Relaxed surfaces of MnTiGeO5 (P-1)

Miller indices refer to the conventional cell with roughly a = 5.5 Å, b = 5.5 Å, c = 7.2 Å, alpha = 106.7°, beta = 107.0°, gamma = 99.5°. A slab's termination, or an adsorbate's site, needn't be the most stable one. Unless it was free, the lattice is the bulk crystal's, which may come from another functional.

A (110) slab (16 Ge, 16 Mn, 80 O and 16 Ti atoms), relaxed in r2SCAN+U with the first 56 atoms held:
128
Lattice="11.0617 0 0 1.5852 10.9742 0 0 0 26.8973" pbc="T T F"
O 4.74 3.721 11.209
O 11.064 9.208 11.209
Mn 6.727 2.492 11.541
Mn 1.989 7.979 11.541
O 7.639 0.439 11.726
Ge 4.57 5.411 11.688
O 2.9 5.926 11.726
Ge 10.894 10.898 11.688
O 1.96 3.203 11.797
O 8.283 8.691 11.797
O 5.147 1.175 11.908
Ti 3.553 2.189 11.853
Ti 1.184 4.933 11.853
O 11.471 6.662 11.908
Ti 9.877 7.676 11.853
Ti 7.508 10.42 11.853
O 10.53 3.94 11.979
Ge 8.86 4.454 12.018
O 5.792 9.427 11.979
Ge 4.122 9.941 12.018
Mn 0.379 1.886 12.164
Mn 6.703 7.374 12.164
O 2.366 0.658 12.497
O 8.69 6.145 12.497
O 7.894 3.403 13.046
O 3.156 8.89 13.046
O 10.188 0.229 13.163
O 5.45 5.716 13.163
O 3.732 2.64 13.734
O 10.055 8.127 13.734
O 1.288 4.952 13.851
O 7.611 10.439 13.851
O 0.492 2.211 14.401
O 6.815 7.698 14.401
Mn 2.479 0.982 14.733
Mn 8.802 6.469 14.733
Ge 11.384 3.901 14.88
O 9.714 4.415 14.918
Ge 6.645 9.388 14.88
O 4.975 9.902 14.918
Ti 10.367 0.679 15.045
O 8.773 1.693 14.989
Ti 7.998 3.422 15.045
Ti 5.628 6.166 15.045
O 4.035 7.18 14.989
Ti 3.259 8.909 15.045
O 7.222 5.152 15.1
O 2.484 10.639 15.1
O 6.281 2.43 15.171
Ge 4.611 2.944 15.21
O 1.543 7.917 15.171
Ge 10.935 8.431 15.21
Mn 7.193 0.376 15.356
Mn 2.454 5.863 15.356
O 4.441 4.634 15.689
O 10.765 10.121 15.689
O 1.163 5.387 7.323
O 7.486 10.874 7.323
O 3.439 2.531 7.531
O 9.762 8.018 7.531
Mn 11.038 4.036 8.192
O 8.976 5.194 8.167
Mn 6.299 9.523 8.192
O 4.238 10.681 8.167
O 9.324 2.618 8.281
O 6.261 4.753 8.347
O 4.586 8.105 8.28
O 1.523 10.24 8.347
Ge 2.51 1.467 8.476
O 0.771 1.902 8.463
Ge 8.833 6.954 8.475
O 7.095 7.389 8.463
Ge 6.749 0.431 8.708
Ti 7.867 3.79 8.733
Ge 2.011 5.918 8.708
Ti 3.128 9.277 8.733
O 8.499 0.026 8.778
Ti 10.175 0.966 8.768
Mn 4.66 3.384 8.821
O 3.761 5.513 8.778
Ti 5.436 6.453 8.768
Mn 10.984 8.871 8.821
O 6.65 2.183 9.135
O 1.911 7.67 9.135
O 1.111 4.938 9.904
O 7.434 10.425 9.904
O 3.249 1.638 10.074
O 9.573 7.125 10.074
O 7.98 4.069 10.542
O 3.242 9.556 10.542
O 10.279 0.998 10.64
O 5.54 6.485 10.64
O 3.641 1.87 16.257
O 9.965 7.357 16.257
O 1.202 4.286 16.355
O 7.525 9.773 16.355
O 10.671 1.23 16.823
O 5.932 6.717 16.823
O 8.071 3.418 16.994
O 3.333 8.905 16.994
O 7.27 0.685 17.762
O 2.532 6.172 17.762
Ti 3.745 1.903 18.129
O 5.421 2.842 18.119
Mn 4.521 4.972 18.076
Ti 10.069 7.39 18.129
O 11.744 8.329 18.119
Mn 10.845 10.459 18.076
Ge 7.171 2.437 18.189
Ti 1.315 4.565 18.164
Ge 2.433 7.924 18.189
Ti 7.638 10.052 18.164
O 2.087 0.966 18.434
Ge 0.349 1.401 18.422
O 8.41 6.453 18.434
Ge 6.672 6.888 18.422
O 4.596 0.25 18.617
O 2.921 3.602 18.55
O 10.919 5.737 18.617
O 9.244 9.089 18.55
O 11.267 3.161 18.731
Mn 9.206 4.319 18.705
O 6.529 8.648 18.731
Mn 4.468 9.806 18.705
O 10.481 0.337 19.366
O 5.743 5.824 19.366
O 8.019 2.968 19.574
O 3.281 8.455 19.574

A (01-2) slab (16 Ge, 16 Mn, 80 O and 16 Ti atoms), relaxed in r2SCAN+U:
128
Lattice="5.5053 0 0 -2.2165 21.1997 0 0 0 27.5576" pbc="T T F"
O 0.443 4.42 7.36
O 2.087 15.019 7.36
O 4.337 6.846 7.755
O 0.476 17.446 7.755
Mn 1.518 2.998 8.241
Mn 3.163 13.598 8.24
O -0.058 1.287 8.411
O 1.407 8.966 8.362
O 1.587 11.887 8.411
O 3.051 19.566 8.362
O 2.518 1.053 8.568
O 3.573 3.5 8.607
Ti -0.524 5.084 8.613
Ge -0.07 7.98 8.635
O 4.163 11.653 8.567
O -0.288 14.1 8.607
Ti 1.12 15.684 8.613
Ge 1.574 18.58 8.635
Ti 2.696 10.418 8.941
Ti -1.165 21.018 8.941
Mn 2.671 7.17 9.076
Mn -1.19 17.769 9.076
Ge 3.98 1.885 9.183
Ge 0.119 12.485 9.183
O 0.747 6.582 9.342
O 2.391 17.182 9.342
O 4.125 8.924 9.382
O 0.264 19.524 9.382
O 0.473 3.933 9.897
O 2.117 14.533 9.896
O 3.675 5.752 10.185
O -0.186 16.352 10.185
O 2.47 10.52 10.631
O -1.391 21.12 10.631
O 4.098 1.726 10.93
O 0.237 12.326 10.93
Ge 0.623 3.92 11.627
Ge 2.268 14.52 11.626
O 2.38 7.658 11.742
Mn 3.885 9.247 11.654
O -1.481 18.258 11.742
Mn 0.024 19.847 11.654
Ti 3.517 6.004 11.936
Ti -0.344 16.604 11.936
O -0.513 7.261 12.032
O 1.132 17.861 12.032
O 1.111 2.29 12.104
O 2.756 12.89 12.104
Ti 5.298 0.797 12.224
O 2.036 4.756 12.235
O 0.362 9.711 12.168
Ti 1.437 11.396 12.224
O 3.681 15.355 12.234
O 2.006 20.311 12.168
O 4.69 4.418 12.516
O 0.829 15.018 12.516
Ge 0.909 8.086 12.597
Ge 2.554 18.686 12.597
Mn 3.061 2.845 12.737
Mn -0.8 13.445 12.737
O 2.816 10.362 13.223
O -1.045 20.962 13.223
O 4.374 1.491 13.558
O 0.513 12.09 13.558
O 3.431 6.233 14
O -0.43 16.833 14
O 1.129 7.961 14.335
O 2.773 18.561 14.334
Mn 4.745 4.879 14.821
Mn 0.884 15.478 14.82
O 3.115 3.305 15.041
Ge 3.036 10.237 14.96
O -0.745 13.905 15.041
Ge -0.825 20.837 14.96
O 0.264 2.968 15.323
Ti 2.508 6.927 15.334
O 1.909 13.568 15.323
Ti -1.353 17.527 15.334
O 3.583 8.612 15.39
O -0.278 19.212 15.39
O 2.813 0.462 15.525
O 1.189 5.433 15.454
O -1.048 11.062 15.525
O 2.833 16.033 15.454
Ti 4.289 1.719 15.622
Ti 0.428 12.319 15.622
O 5.426 0.065 15.816
O 1.565 10.665 15.816
Ge 1.677 3.803 15.931
Mn 0.06 9.076 15.904
Ge 3.322 14.403 15.931
Mn 1.704 19.676 15.903
O 3.708 5.998 16.628
O -0.153 16.597 16.628
O 1.474 7.803 16.927
O 3.119 18.403 16.927
O 4.13 1.971 17.372
O 0.27 12.571 17.372
O 1.827 3.79 17.661
O 3.472 14.39 17.661
O 1.554 1.141 18.215
O -0.181 9.399 18.175
O 3.198 11.741 18.215
O 1.464 19.999 18.175
Ge 3.825 5.838 18.374
Ge -0.036 16.438 18.374
Mn 5.135 0.554 18.482
Mn 1.274 11.154 18.482
Ti 1.249 7.905 18.617
Ti 2.893 18.505 18.617
Ti 2.824 2.64 18.945
Ge 4.015 10.343 18.922
Ti -1.036 13.239 18.945
Ge 0.154 20.943 18.922
O 4.233 4.223 18.951
O -0.218 6.671 18.99
O 0.372 14.823 18.951
O 1.426 17.27 18.99
O 2.358 6.436 19.147
O -1.503 17.036 19.147
O 2.538 9.357 19.196
O -1.323 19.957 19.196
Mn 0.782 4.725 19.317
Mn 2.426 15.325 19.317
O 3.469 0.877 19.803
O -0.392 11.477 19.803
O 1.857 3.304 20.198
O 3.502 13.904 20.198

A (01-1) slab (8 Ge, 8 Mn, 40 O and 8 Ti atoms), relaxed in r2SCAN+U with the first 38 atoms held:
64
Lattice="5.5053 0 0 2.4861 7.0906 0 0 0 35.0369" pbc="T T F"
O 0.794 1.639 11.792
O 6.84 4.736 11.913
O 5.56 7.046 12.313
O 3.296 2.673 12.503
Mn 5.267 3.371 12.798
Ti 2.085 1.27 13.256
Mn 6.894 6.259 13.715
O 3.359 6.957 14.009
O 1.096 2.584 14.2
O 5.321 4.894 14.6
O 3.375 0.901 14.721
O 2.479 4.724 15.046
Ge 3.886 5.748 15.173
Ti 6.501 3.677 15.738
Ge 3.611 1.607 16.302
O 5.018 2.631 16.43
O 4.122 6.454 16.755
O 2.176 2.46 16.876
O 6.401 4.771 17.276
O 4.138 0.398 17.467
Mn 0.603 1.096 17.761
Ti 5.412 6.085 18.219
Mn 2.23 3.983 18.678
O 4.201 4.681 18.972
O 1.937 0.308 19.163
O 6.162 2.619 19.563
O 6.703 5.716 19.684
O 3.321 2.448 20.009
Ge 4.728 3.472 20.137
Ti 1.838 1.402 20.701
Ge 6.939 6.422 21.266
O 0.354 0.355 21.393
O 4.964 4.178 21.718
O 3.018 0.185 21.839
O 1.738 2.495 22.239
O 1.961 5.213 22.43
Mn 3.931 5.911 22.724
Ti 6.254 3.809 23.183
O 2.181 2.779 7.366
Mn 3.397 1.703 8.624
Ti 6.625 3.414 8.607
O 5.866 4.987 9.028
O 5.403 2.017 9.091
O 2.17 0.297 9.675
O 2.474 3.173 9.874
O 7.372 6.737 10.189
Ge 0.601 0.84 10.262
Ti 5.706 6.006 10.656
Ge 2.796 3.945 11.415
O 4.259 4.874 11.359
Mn 3.038 1.811 23.746
O 5.052 2.431 23.976
O 5.2 5.137 24.142
O 1.473 0.412 24.424
O 2.054 3.629 24.655
O 4.008 0.336 25.187
Ge 5.568 1.192 25.172
Ti 5.094 6.167 25.57
Ge 2.275 4.349 26.274
O 3.435 5.703 26.253
O 5.966 1.846 26.696
O 6.151 4.968 26.717
O 2.996 3.297 27.419
Mn 4.931 3.343 27.366

A (011) slab (8 Ge, 8 Mn, 40 O and 8 Ti atoms), relaxed in r2SCAN+U with the first 29 atoms held:
64
Lattice="5.5053 0 0 1.336 10.2459 0 0 0 29.2876" pbc="T T F"
O 6.054 8.849 11.634
O 0.85 6.282 11.953
O 0.796 0.776 12.141
Ge 1.086 4.575 12.245
O 3.638 1.166 12.417
Ti 5.065 7.61 12.673
O 5.157 3.808 12.929
Ge 2.203 0.398 13.101
O 2.493 4.198 13.205
O 3.775 8.937 13.393
O 4.076 6.37 13.712
Mn 5.211 1.684 13.958
O 6.277 7.991 14.219
Ti 3.976 4.609 14.39
O 1.676 1.226 14.561
Mn 2.742 7.533 14.823
O 3.876 2.848 15.068
O 4.178 0.28 15.387
O 5.459 5.02 15.575
Ge 5.75 8.819 15.679
O 2.796 5.41 15.851
Ti 2.887 1.608 16.108
O 4.315 8.052 16.364
Ge 1.361 4.643 16.536
O 1.651 8.442 16.64
O 1.597 2.936 16.828
O 1.899 0.368 17.147
Mn 4.369 5.929 17.393
O 4.099 1.99 17.654
O 3.942 9.985 7.335
Mn 5.581 9.224 8.109
O 1.491 2.188 8.441
Ge 1.909 0.487 8.706
O 2.847 6.666 8.773
O 5.725 7.489 9
O 1.726 10.004 9.339
Ti 0.47 3.318 9.459
O 4.993 4.85 9.481
Ge 4.37 6.53 9.509
O 3.187 0.17 9.919
O 4.865 2.244 10.302
Mn 1.832 7.452 10.341
O 1.701 3.749 10.804
Ti 4.807 0.256 10.919
O 3.926 7.121 11.161
Mn 3.544 3.124 11.574
Ti 3.239 8.871 17.884
O 0.785 5.418 18.031
Mn 0.504 1.421 18.158
O 3.289 4.615 18.628
O 3.134 7.128 18.7
O 4.858 9.273 18.667
Ge 3.522 2.951 19
O 2.071 9.759 19.444
Ti 1.883 5.967 19.475
O 2.036 2.171 19.583
Ge 6.011 9.014 19.967
O 6.344 7.296 20.144
O 4.816 2.709 20.152
O 1.715 4.708 20.848
Mn 2.186 0.341 21.028
Ti 0.96 3.042 20.952
O 5.276 9.779 21.31
O 1.39 1.864 22.118
